Relaxed structures: amorphous As22Sb12Te34Se32

A learned potential made each cell by melting and quenching, and DFT then relaxed it at 0 K.

A cell of the glass, with its volume free (22 As, 12 Sb, 32 Se and 34 Te atoms), relaxed in r2SCAN+rVV10:
100
Lattice="14.8022 0 0 0 14.8022 0 0 0 14.8022" pbc="T T T"
Te 4.288 1.717 0.171
Sb 4.652 7.8 0.171
Sb 8.585 7.871 0.179
Se 4.379 10.373 0.75
Se 13.545 12.59 0.82
Te 0.767 2.158 1.215
Sb 1.05 11.39 1.174
Te 8.722 13.854 1.198
Te 0.059 8.727 1.292
Te 11.765 0.92 1.65
Te 9.929 4.221 1.603
Se 11.017 8.383 2.043
Sb 10.436 10.976 1.997
Se 6.824 7.835 2.141
Te 6.105 13.419 2.115
As 6.375 10.373 2.151
Te 2.049 7.592 2.79
Te 12.207 5.134 2.873
As 13.133 13.841 2.864
Te 0.739 0.172 3.12
Se 6.215 4.572 3.227
Sb 9.476 0.829 3.349
As 6.277 2.185 3.46
As 8.48 5.198 3.636
Se 3.933 1.875 3.949
Se 8.843 10.401 3.984
Te 3.274 12.442 3.968
As 12.361 8.174 4.083
Te 5.242 10.48 4.639
Te 0.054 11.151 4.639
Te 0.703 3.785 4.913
Sb 7.994 12.677 4.9
Se 12.371 10.459 4.961
Te 12.802 3.485 5.087
Se 10.328 13.868 5.08
Se 9.235 3.531 5.247
Sb 1.813 8.935 5.284
Se 10.533 7.384 5.509
Se 6.803 7.766 5.648
Se 3.336 6.188 5.75
Te 7.133 2.12 6.009
As 4.438 1.11 6.183
Te 2.823 13.788 6.318
Se 14.677 7.587 6.36
As 1.244 5.615 6.839
Te 13.856 14.115 6.889
As 7.84 6.326 7.26
Sb 4.686 7.956 7.315
Te 8.107 11.438 7.46
As 11.144 8.27 7.643
Te 3.486 2.731 7.988
Te 5.137 11.503 8.063
Te 12.433 1.209 8.281
Te 12.549 6.255 8.699
Se 9.042 7.862 8.743
Se 5.975 6.236 8.799
As 14.143 12.291 8.786
Sb 8.73 13.887 8.834
Se 6.424 0.211 8.918
Te 14.504 2.976 8.95
Te 10.703 4.253 8.866
Se 11.758 12.025 8.862
As 1.613 1.184 9.147
Se 2.564 11.471 9.083
Se 2.646 7.89 9.47
Se 13.688 9.285 10.157
Te 6.22 10.344 10.404
As 11.468 10.275 10.5
As 3.458 12.948 10.788
Te 14.385 13.99 10.837
Se 6.12 3.392 10.86
Se 1.43 5.013 10.871
Sb 9.107 5.257 11.038
As 9.208 1.589 11.068
As 2.352 9.689 11.058
Se 2.549 1.518 11.364
Te 8.555 12.77 11.447
Sb 6.611 0.882 11.545
Sb 3.703 6.217 11.48
As 12.773 6.033 11.887
As 4.297 10.98 12.06
Se 10.605 7.011 12.215
As 14.096 8.157 12.239
Se 10.339 14.562 12.171
As 13.785 2.868 12.447
As 1.429 3.312 12.544
As 1.632 13.378 12.452
Se 9.732 3.267 12.704
Te 12.21 11.552 12.662
Te 6.609 8.028 12.881
As 6.501 4.383 13.067
Se 2.618 7.95 13.104
Se 1.166 11.142 13.318
Se 12.474 9.279 13.73
Se 4.271 4.783 13.832
Te 14.148 0.79 14.022
Te 13.495 4.856 14.177
Te 7.008 2.198 14.483
Te 4.533 13.792 14.647
Se 8.781 10.449 14.794

A cell of the glass, with its volume free (22 As, 12 Sb, 32 Se and 34 Te atoms), relaxed in r2SCAN+rVV10:
100
Lattice="14.8604 0 0 0 14.8604 0 0 0 14.8604" pbc="T T T"
Se 4.113 2.45 0.076
Sb 1.955 3.963 0.064
Te 9.458 12.079 0.327
As 3.116 7.379 0.358
Se 0.932 8.289 0.665
Se 3.516 11.119 0.79
Te 10.2 7.923 1.026
Te 14.394 1.649 1.094
As 11.94 12.545 1.172
Te 8.073 14.602 1.228
Te 6.555 8.754 1.307
Sb 2.859 0.618 1.447
As 5.892 13.108 1.675
As 12.788 3.698 1.759
Te 12.53 8.904 2.239
Se 0.007 13.229 2.23
Te 7.986 4.267 2.43
Se 11.37 14.577 2.351
Te 3.631 6.044 2.586
Se 4.619 14.474 3.142
As 13.622 0.205 3.174
As 11.773 11.227 3.261
Se 2.273 2.188 3.445
Te 9.841 6.008 3.395
Te 6.95 11.328 3.392
Te 13.997 4.875 3.735
Te 3.34 8.529 3.804
As 14.213 11.508 3.877
Se 0.892 7.887 4.182
Sb 8.661 2.292 4.42
Se 11.293 2.348 4.378
Sb 4.622 2.742 4.44
Se 9.34 9.502 5.017
Se 6.277 7.198 5.059
Te 9.498 13.644 5.223
Se 3.382 4.791 5.419
Sb 1.472 13.961 5.635
Sb 11.8 4.546 5.651
Te 5.574 11.824 5.69
Se 13.881 13.005 5.732
Sb 8.709 6.997 5.895
Se 13.12 9.134 5.858
Te 2.309 10.808 5.975
Se 0.466 1.518 6.191
Te 7.018 14.197 6.321
As 0.623 8.756 6.406
Te 8.53 3.818 6.701
Te 4.546 1.466 6.972
Sb 5.316 5.972 7.137
As 9.026 10.399 7.236
As 13.254 1.239 7.365
Te 10.738 12.45 7.367
Se 3.034 7.204 7.571
Se 13.017 3.565 7.781
Sb 2.442 3 8.066
Te 2.274 13.042 8.182
As 12.679 9.31 8.252
Se 10.346 8.7 8.359
Se 6.686 8.134 8.585
Se 13.087 7.006 8.852
Sb 3.814 9.3 8.898
Te 8.536 14.746 9.19
Te 1.034 9.768 9.688
Te 1.967 0.63 9.77
Te 14.011 0.743 9.907
As 6.059 3.123 10.001
Se 3.849 3.949 10.172
Te 9.548 5.611 10.16
Te 5.977 0.439 10.395
Sb 0.363 7.1 10.386
Te 8.754 11.861 10.544
As 6.338 7.129 10.721
Se 12.401 11.712 10.653
Te 10.731 0.605 10.819
Te 5.886 11.689 10.986
Se 13.142 4.482 11.14
Se 4.08 7.99 11.143
As 8.858 3.424 11.514
Te 9.653 9.279 11.6
Sb 14.661 12.601 11.661
Se 3.189 11.668 11.916
As 11.385 5.874 12.063
As 11.212 13.213 12.162
Se 6.609 3.797 12.27
As 7.151 8.832 12.402
Se 13.935 8.014 12.452
Se 1.039 2.772 12.776
Se 13.24 14.26 13.135
As 13.531 3.208 13.173
As 1.003 9.207 13.277
Te 6.991 0.143 13.393
Se 3.062 5.84 13.415
As 6.272 12.458 13.501
Te 10.156 4.156 13.673
Se 14.835 11.277 13.905
As 3.815 12.808 13.866
Te 11.125 9.863 13.989
Te 7.415 6.897 14.225
As 4.632 9.348 14.505
Se 13.647 5.079 14.763

A cell of the glass, with its volume free (22 As, 12 Sb, 32 Se and 34 Te atoms), relaxed in r2SCAN+rVV10:
100
Lattice="14.7542 0 0 0 14.7542 0 0 0 14.7542" pbc="T T T"
As 7.748 3.025 0.012
As 4.777 4.614 0.313
As 3.493 0.311 0.568
Se 14.063 5.512 0.75
As 5.727 10.071 0.686
Se 0.234 12.577 0.676
Se 7.065 5.227 0.806
Te 2.406 7.366 0.931
Te 2.762 12.566 0.948
Te 8.351 9.929 1.031
Te 5.873 13.955 1.224
Te 9.561 14.317 1.383
Te 0.718 2.017 1.62
Te 5.025 7.836 1.971
Te 12.199 13.813 2.024
Te 12.118 10.132 2.553
Te 8.515 12.088 2.715
Te 9.966 4.249 2.834
Te 13.111 2.607 3.031
As 13.914 6.586 2.956
Te 11.486 7.51 3.228
Te 7.774 2.117 3.326
Te 2.807 2.613 3.55
Se 14.37 10.613 3.578
Te 5.614 0.022 3.837
As 1.967 5.073 3.964
Se 8.005 7.664 4.034
As 5.803 10.358 4.127
Te 3.174 10.404 4.319
Se 1.584 13.711 4.533
As 13.186 4.778 4.553
Se 6.562 3.959 4.673
Te 12.351 14.634 4.667
Sb 8.766 5.333 5.128
Se 3.779 6.203 5.09
Sb 9.163 0.511 5.541
As 6.176 8.268 5.455
Te 11.207 12.118 5.667
Se 0.473 4.837 5.824
Sb 1.307 1.06 6.085
Sb 13.962 11.337 6.113
Te 6.622 11.971 6.096
Sb 3.079 12.511 6.3
Se 10.235 2.642 6.539
Te 13.305 8.697 6.836
Se 3.811 1.146 6.856
Se 7.033 0.881 7.013
Te 2.017 9.784 7.033
Te 10.496 9.03 7.068
Sb 4.419 4.725 7.188
Te 7.119 9.61 7.564
Se 6.568 6.068 8.006
Te 10.297 13.716 8.045
Se 12.738 5.48 8.154
Se 1.092 14.178 8.174
As 13.258 14.176 8.213
Sb 8.297 2.665 8.385
Sb 10.454 6.648 8.653
Te 2.613 6.145 8.837
Sb 3.41 0.779 9.455
Te 0.236 8.99 9.491
Se 13.668 12.184 9.463
Se 0.695 3.311 9.56
Se 9.481 0.91 9.935
Se 12.812 1.097 9.903
Te 4.266 12.858 9.928
As 5.764 7.112 10.077
Se 5.83 1.799 10.178
Sb 7.07 14.285 10.2
Sb 11.272 11.468 10.276
Sb 13.724 6.363 10.439
As 2.863 4.016 10.456
Se 8.109 7.576 10.652
Se 11.541 7.76 10.726
As 0.201 1.352 10.908
Se 8.177 11.252 10.974
Te 2.408 8.418 11.305
Se 5.668 5.125 11.444
Te 12.14 3.892 11.55
As 10.935 13.649 11.913
Se 1.175 11.85 11.98
As 8.083 9.25 12.363
Se 12.317 10.389 12.537
As 3.396 12.588 12.56
Se 8.847 3.434 12.655
Se 2.18 4.688 12.664
As 14.244 2.822 12.823
Se 7.239 14.286 12.807
Se 3.222 0.232 12.915
Te 5.516 9.441 12.896
As 8.914 12.543 12.926
As 4.158 6.09 13.11
As 14.619 13.564 13.248
As 12.335 12.512 13.626
As 10.847 4.022 13.835
Se 5.534 2.642 13.874
Te 1.753 9.434 13.875
Te 13.044 7.37 14.059
Te 10.401 6.603 14.225
Se 13.248 1.346 14.357

A cell of the glass, with its volume free (22 As, 12 Sb, 32 Se and 34 Te atoms), relaxed in r2SCAN+rVV10:
100
Lattice="14.7707 0 0 0 14.7707 0 0 0 14.7707" pbc="T T T"
As 1.047 0.26 0.11
Se 3.4 7.502 0.179
Sb 5.747 8.84 0.168
As 9.415 14.59 0.428
Te 8.911 9.398 0.484
Se 4.383 3.756 0.568
As 8.928 6.746 0.601
Te 2.54 11.015 0.554
Te 8.429 3.298 0.875
Se 6.533 6.508 0.992
Se 5.53 0.517 1.224
Sb 11.954 2.842 1.349
Se 12.458 10.074 1.307
Se 14.513 2.723 1.747
As 11.803 12.325 1.965
Se 5.501 10.004 2.489
Te 7.797 13.671 2.527
As 1.117 6.217 2.559
Te 0.289 13.241 2.671
Sb 4.582 2.358 2.782
Se 9.871 6.455 2.783
Se 11.38 0.805 2.868
As 14.148 9.559 2.989
Se 13.652 7.167 3.145
Te 7.176 3.555 3.477
Sb 9.209 8.925 3.463
Se 3.93 12.931 3.53
Se 2.589 7.73 3.733
Sb 13.974 0.966 3.772
As 6.544 8.3 3.764
Te 9.77 12.096 3.84
Se 1.351 4.539 4.277
Se 12.659 10.242 4.777
As 7.924 1.42 4.973
Sb 1.853 13.202 5.033
Te 2.035 1.247 5.251
Sb 5.995 13.041 5.284
Se 5.658 0.901 5.523
As 2.183 6.304 5.749
Te 4.792 5.842 5.752
Sb 3.598 10.432 5.902
Te 6.384 9.779 5.964
Se 13.102 2.965 6.073
As 8.262 6.372 6.149
Te 13.311 6.522 6.22
Se 9.617 8.322 6.156
Se 13.247 14.026 6.242
Sb 11.362 0.994 6.471
Te 10.145 4.537 6.462
Te 13.871 9.224 6.752
Te 8.772 13.263 6.939
Te 8.124 2.809 7.236
Se 4.406 12.527 7.326
Sb 0.15 1.57 7.484
Te 1.748 3.984 8.062
Te 2.655 8.892 8.063
Te 5.024 5.814 8.523
As 7.81 5.743 8.579
Te 14.507 12.326 8.647
Se 4.947 2.477 8.948
Te 12.822 5.819 8.881
As 11.837 12 8.882
As 5.064 8.439 9.013
Te 11.127 1.184 9.342
As 0.606 6.026 9.337
Te 7.91 13.875 9.448
Te 8.692 7.997 9.465
Te 2.095 14.722 9.537
Se 11.716 9.809 9.886
As 6.861 11.464 9.993
Te 13.487 2.284 10.256
Se 0.461 10.518 10.388
As 3.075 2.23 10.527
As 6.464 2.074 10.783
Te 11.28 13.104 11.204
As 0.075 0.189 11.254
Te 4.499 7.953 11.548
Se 5.114 12.292 11.453
Se 0.53 5.375 11.666
As 10.887 5.17 11.77
Te 3.982 5.257 11.828
Se 8.143 10.651 11.894
Te 6.681 4.443 12.042
Te 9.364 7.314 12.033
Se 4.649 1.197 12.12
As 11.559 10.603 12.14
Sb 13.697 7.332 12.402
Te 14.172 11.166 12.586
Te 9.567 3.106 12.733
Se 1.149 1.692 12.82
Se 7.879 14.426 13.305
Sb 6.683 12.053 13.538
Te 2.486 13.144 13.579
Te 11.961 1.311 13.684
As 2 8.994 13.678
Se 12.095 5.762 13.773
As 6.112 2.369 14.399
Se 0.103 7.819 14.641
Se 13.584 14.173 14.559
Se 10.444 12.449 14.74

A cell of the glass, with its volume free (22 As, 12 Sb, 32 Se and 34 Te atoms), relaxed in r2SCAN+rVV10:
100
Lattice="14.6678 0 0 0 14.6678 0 0 0 14.6678" pbc="T T T"
Te 8.408 7.081 0.01
Te 7.893 4.384 0.143
Se 5.583 1.892 0.222
Se 4.18 12.259 0.307
As 11.375 4.148 0.591
As 13.857 4.635 0.887
Sb 13.2 8.04 0.866
As 13.898 1.201 1.453
Se 2.731 4.104 1.512
As 6.007 13.324 1.5
Se 11.528 1.81 1.554
Sb 4.386 9.092 1.574
Se 1.882 7.733 1.703
Se 5.446 6.735 1.805
As 4.933 3.27 2.111
Te 7.082 10.912 2.059
Se 2.441 0.363 2.15
Sb 13.16 12.294 2.35
Se 10.372 12.477 2.513
Se 1.357 11.331 2.556
Te 9.564 8.857 2.72
As 3.281 6.071 2.809
As 4.536 1.106 3.26
Se 14.55 2.363 3.487
Te 8.769 0.162 3.663
Se 12.85 10.117 3.672
Se 7.402 2.47 3.982
Sb 1.423 9.296 4.303
As 10.536 10.823 4.261
Se 4.614 12.567 4.278
Sb 2.041 13.076 4.424
Te 13.211 6.337 4.543
Se 3.946 8.775 4.466
Te 9.35 6.9 4.622
Sb 12.561 1.185 4.709
Se 13.444 13.397 4.758
Te 6.761 7.219 5.516
Te 3.525 1.896 5.593
Te 11.593 4.325 5.569
Se 7.563 11.308 5.614
Sb 6.01 3.377 6.017
Sb 7.288 13.935 5.971
Sb 4.609 10.834 6.311
Te 1.949 5.082 6.387
Se 1.806 11.098 6.35
As 13.272 7.999 6.594
Te 14.222 1.754 7.12
Te 1.079 7.524 7.423
Se 9.288 13.79 7.685
Te 0.805 14.038 7.655
Se 7.233 2.015 7.797
As 7.45 8.398 7.773
Te 10.832 9.981 7.819
As 11.432 6.872 7.972
Te 12.67 4.539 8.113
Te 4.841 13.318 8.075
Sb 8.411 11.418 8.211
Te 12.855 11.851 8.257
As 2.501 3.875 8.652
Se 5.329 8.817 8.663
Te 8.216 6.038 8.811
Te 4.85 5.076 9.032
As 12.482 0.807 9.065
Te 10.569 2.663 9.462
Te 6.398 3.056 10.162
As 1.02 5.087 10.262
Se 11.828 7.201 10.323
Te 5.327 11.947 10.398
As 2.21 7.281 10.5
Te 3.314 1.161 10.572
Te 2.635 10.841 10.605
Sb 1.112 14.043 10.637
Se 13.068 12.001 10.842
Se 9.039 1.065 11.038
Te 13.972 1.554 11.041
As 9.5 6.715 11.019
Se 8.455 8.916 11.083
Se 9.321 12.143 11.111
As 11.279 13.652 11.07
Te 0.195 8.875 11.155
As 10.398 10.105 11.864
Te 5.173 14.379 11.988
Te 5.385 6.992 12.117
Se 2.254 4.307 12.221
Te 11.362 3.604 12.644
As 2.834 6.577 12.828
As 9.953 1.467 13.249
Te 5.556 4.147 13.263
Sb 1.591 10.37 13.285
Se 11.536 14.228 13.37
Se 4.936 9.113 13.514
Te 0.826 13.229 13.731
Se 14.196 6.253 13.769
Te 11.089 6.917 13.865
As 7.715 11.016 14.122
Te 7.782 13.667 14.245
Se 10.034 10.462 14.26
Se 0.038 2.686 14.434
Se 13.577 10.278 14.377
As 3.152 14.364 14.472

A cell of the glass, with its volume free (22 As, 12 Sb, 32 Se and 34 Te atoms), relaxed in r2SCAN+rVV10:
100
Lattice="14.7361 0 0 0 14.7361 0 0 0 14.7361" pbc="T T T"
Se 6.653 3.026 0.001
As 7.858 1.03 0.276
As 1.854 7.019 0.363
Se 7.287 7.784 0.403
Te 13.132 8.138 0.764
Te 11.386 0.197 0.886
Te 2.309 1.18 0.855
As 2.709 11.573 1.055
As 5.551 9.026 1.547
Sb 10.389 3.251 1.777
Te 13.115 4.033 1.907
Sb 4.456 2.686 2.006
As 7.32 6.06 2.13
As 11.597 10.647 2.137
Se 9.741 5.789 2.208
Te 6.927 11.165 2.17
Te 9.112 14.194 2.301
Se 5.792 0.487 2.642
Te 1.784 5.505 2.566
Se 10.401 8.739 2.942
Se 2.626 9.966 2.865
Te 14.264 13.614 3.109
As 0.264 10.021 3.43
Se 10.403 12.113 3.636
Te 4.154 6.663 3.677
Sb 13.746 6.711 4.063
Se 7.071 7.509 4.122
Sb 8.514 10.061 4.198
Te 0.291 1.161 4.36
Se 3.344 2.839 4.486
Se 6.965 3.714 4.779
Se 4.051 12.682 4.832
Se 14.688 11.856 4.963
Sb 5.41 0.143 5.174
Se 0.525 8.489 5.236
Sb 9.164 1.144 5.311
As 4.731 4.592 5.338
Se 11.453 14.63 5.295
Sb 9.03 5.491 5.441
Se 7.722 13.622 5.391
Se 10.993 3.612 5.558
Se 14.587 4.93 5.76
Se 11.694 7.137 5.896
Sb 13.163 1.312 6.606
As 12.45 5.106 6.926
Te 5.67 10.002 6.868
As 3.098 12.861 7.066
Sb 12.039 12.309 7.47
Te 2.161 10.585 7.846
Se 14.08 13.896 7.835
Te 2.501 1.112 7.914
Te 8.189 9.468 7.928
Te 3.067 3.858 8.04
Te 8.861 1.508 8.129
Se 8.629 5.496 8.062
Te 2.997 6.929 8.131
Te 6.1 6.348 8.161
As 5.322 12.765 8.179
Se 13.325 10.223 8.358
Sb 5.857 3.58 8.64
As 8.587 13.696 8.742
As 4.241 9.482 9.048
Se 14.697 3.597 9.229
Te 4.56 0.338 9.617
Te 13.525 7.218 9.916
Te 11.401 1.449 10.002
Te 10.913 4.261 9.995
Te 10.829 12.994 10.004
Se 5.016 11.599 10.221
As 8.122 10.626 10.315
As 0.754 1.604 10.455
Se 10.292 9.431 10.537
As 2.206 6.469 10.606
Te 13.87 11.105 10.716
As 7.206 14.352 10.772
Sb 13.415 4.639 11.244
As 8.964 7.551 11.323
Se 8.072 1.756 11.378
Te 6.169 3.709 11.503
Se 2.12 8.709 11.459
Se 2.151 2.962 11.814
Te 4.652 6.39 11.793
As 14.416 8.754 11.843
Se 7.097 9.061 11.841
Te 2.163 13.645 11.988
Te 13.297 1.449 12.102
Se 7.992 12.893 12.556
Sb 3.592 1.149 13.098
As 9.843 0.928 13.437
Se 10.101 7.17 13.414
As 11.671 9.021 13.372
Te 14.705 13.241 13.63
Te 10.265 3.511 13.696
Se 0.505 5.436 13.85
Te 4.38 10.197 14.22
Te 6.317 13.744 14.248
Te 3.919 5.526 14.34
Te 10.546 11.126 14.462
As 12.935 5.659 14.583
Se 0.628 10.967 14.684
